Relaxed structures: In(101) on KMgF3(110) (cubic perovskite structure)

The metal film is strained to fit the substrate, and the learned potential PET-MAD placed it. DFT then relaxed the substrate's upper half and the film's two nearest planes, with the rest of the film rigid.

The strained film alone (48 In atoms), relaxed in r2SCAN+rVV10:
48
Lattice="-5.6033 -7.9243 0 11.2066 -3.9621 0 0 0 29.856" pbc="T T F"
In 1.543 -8.888 16.04
In 6.615 -6.589 16.048
In 3.368 -6.208 16.044
In 1.998 -3.207 16.042
In 4.76 -9.231 16.067
In -1.727 -8.507 16.065
In 0.138 -5.878 16.054
In -3.173 -5.605 16.052
In 8.497 -3.971 16.055
In 5.25 -3.57 16.095
In -1.327 -2.964 16.057
In 0.555 -0.31 16.098
In 4.661 -11.165 18.803
In 6.537 -8.519 18.797
In 3.271 -8.186 18.787
In 0.016 -7.847 18.793
In -3.272 -7.523 18.799
In 8.398 -5.879 18.798
In 5.135 -5.548 18.8
In 1.878 -5.199 18.786
In -1.399 -4.889 18.794
In 7.005 -2.899 18.807
In 3.735 -2.554 18.798
In 0.467 -2.251 18.799
In 6.244 -10.206 21.472
In 2.975 -9.875 21.472
In -0.293 -9.545 21.472
In 8.112 -7.564 21.472
In 4.843 -7.234 21.472
In 1.574 -6.904 21.472
In -1.694 -6.574 21.472
In 9.979 -4.923 21.472
In 6.711 -4.593 21.472
In 3.442 -4.262 21.472
In 0.174 -3.932 21.472
In 2.041 -1.291 21.472
In 4.839 -9.212 24.172
In 1.57 -8.882 24.172
In -1.699 -8.552 24.172
In 6.706 -6.571 24.172
In 3.438 -6.24 24.172
In 0.169 -5.91 24.172
In -3.1 -5.58 24.172
In 8.574 -3.929 24.172
In 5.305 -3.599 24.172
In 2.037 -3.269 24.172
In -1.232 -2.939 24.172
In 0.636 -0.297 24.172

The substrate's slab alone (45 F, 15 K and 15 Mg atoms), relaxed in r2SCAN+rVV10:
75
Lattice="-5.6033 -7.9243 0 11.2066 -3.9621 0 0 0 29.856" pbc="T T F"
F 4.224 -9.907 5.5
F -1.379 -5.945 5.5
F 4.224 -5.945 5.5
F -1.379 -1.983 5.5
F 4.224 -1.983 5.5
K -0.12 -7.927 6.448
K 5.484 -7.927 6.448
K -0.12 -3.965 6.448
K 5.484 -3.965 6.448
K 11.087 -3.965 6.448
F -2.992 -7.926 6.668
F 2.611 -7.926 6.668
F 8.214 -7.926 6.668
F 2.611 -3.963 6.668
F 8.214 -3.963 6.668
Mg 2.854 -9.907 6.76
Mg -2.749 -5.945 6.76
Mg 2.854 -5.945 6.76
Mg 8.458 -5.945 6.76
Mg 2.854 -1.982 6.76
F 1.212 -9.906 7.838
F 6.816 -9.906 7.838
F 1.212 -5.944 7.838
F 6.816 -5.944 7.838
F 1.212 -1.982 7.838
F 4.044 -9.906 8.272
F -1.559 -5.944 8.272
F 4.044 -5.944 8.272
F 9.647 -5.944 8.272
F 4.044 -1.981 8.272
Mg 5.603 -9.905 9.455
K -2.802 -7.924 9.455
F 0 -7.924 9.455
K 2.802 -7.924 9.455
F 5.603 -7.924 9.455
Mg 0 -5.943 9.455
Mg 5.603 -5.943 9.455
K -2.802 -3.962 9.455
F 0 -3.962 9.455
K 2.802 -3.962 9.455
F 5.603 -3.962 9.455
K 8.405 -3.962 9.455
Mg 0 -1.981 9.455
Mg 5.603 -1.981 9.455
F 0 0 9.455
F 1.559 -9.906 10.638
F -4.044 -5.944 10.638
F 1.559 -5.944 10.638
F 7.162 -5.944 10.638
F 1.559 -1.981 10.638
F 4.39 -9.906 11.072
F -1.213 -5.944 11.072
F 4.39 -5.944 11.072
F -1.214 -1.982 11.072
F 4.39 -1.982 11.072
Mg 2.747 -9.906 12.15
F -2.613 -7.925 12.241
F 2.99 -7.925 12.241
Mg -2.856 -5.944 12.15
Mg 2.747 -5.944 12.15
Mg 8.35 -5.944 12.15
F -2.613 -3.963 12.241
F 2.99 -3.963 12.241
F 8.594 -3.963 12.241
Mg 2.747 -1.982 12.15
K -5.484 -7.926 12.458
K 0.119 -7.926 12.458
K 5.722 -7.926 12.458
K 0.119 -3.964 12.458
K 5.722 -3.964 12.458
F 1.378 -9.907 13.409
F 6.981 -9.907 13.409
F 1.378 -5.945 13.409
F 6.981 -5.945 13.409
F 1.378 -1.983 13.409

The strained film alone (48 In atoms), relaxed in r2SCAN+rVV10:
48
Lattice="-5.6033 -7.9243 0 11.2066 -3.9621 0 0 0 29.856" pbc="T T F"
In 4.441 -9.131 15.511
In 1.172 -8.801 15.511
In -2.097 -8.47 15.511
In 6.308 -6.489 15.511
In 3.04 -6.159 15.511
In -0.229 -5.829 15.511
In -3.497 -5.499 15.511
In 8.176 -3.848 15.511
In 4.908 -3.518 15.511
In 1.639 -3.188 15.511
In -1.63 -2.858 15.511
In 0.238 -0.216 15.511
In 4.405 -11.092 18.268
In 6.272 -8.451 18.268
In 3.004 -8.121 18.268
In -0.265 -7.79 18.268
In -3.533 -7.46 18.268
In 8.14 -5.809 18.268
In 4.872 -5.479 18.268
In 1.603 -5.149 18.268
In -1.665 -4.819 18.268
In 6.739 -2.838 18.268
In 3.471 -2.508 18.268
In 0.202 -2.177 18.268
In 6.272 -10.431 20.949
In 3.003 -10.1 20.949
In -0.266 -9.77 20.949
In 8.139 -7.789 20.949
In 4.871 -7.459 20.949
In 1.602 -7.129 20.949
In -1.666 -6.799 20.949
In 10.007 -5.148 20.949
In 6.739 -4.818 20.949
In 3.47 -4.488 20.949
In 0.202 -4.157 20.949
In 2.069 -1.516 20.949
In 4.866 -9.437 23.648
In 1.598 -9.107 23.648
In -1.671 -8.777 23.648
In 6.734 -6.796 23.648
In 3.466 -6.465 23.648
In 0.197 -6.135 23.648
In -3.072 -5.805 23.648
In 8.602 -4.154 23.648
In 5.333 -3.824 23.648
In 2.065 -3.494 23.648
In -1.204 -3.164 23.648
In 0.664 -0.522 23.648
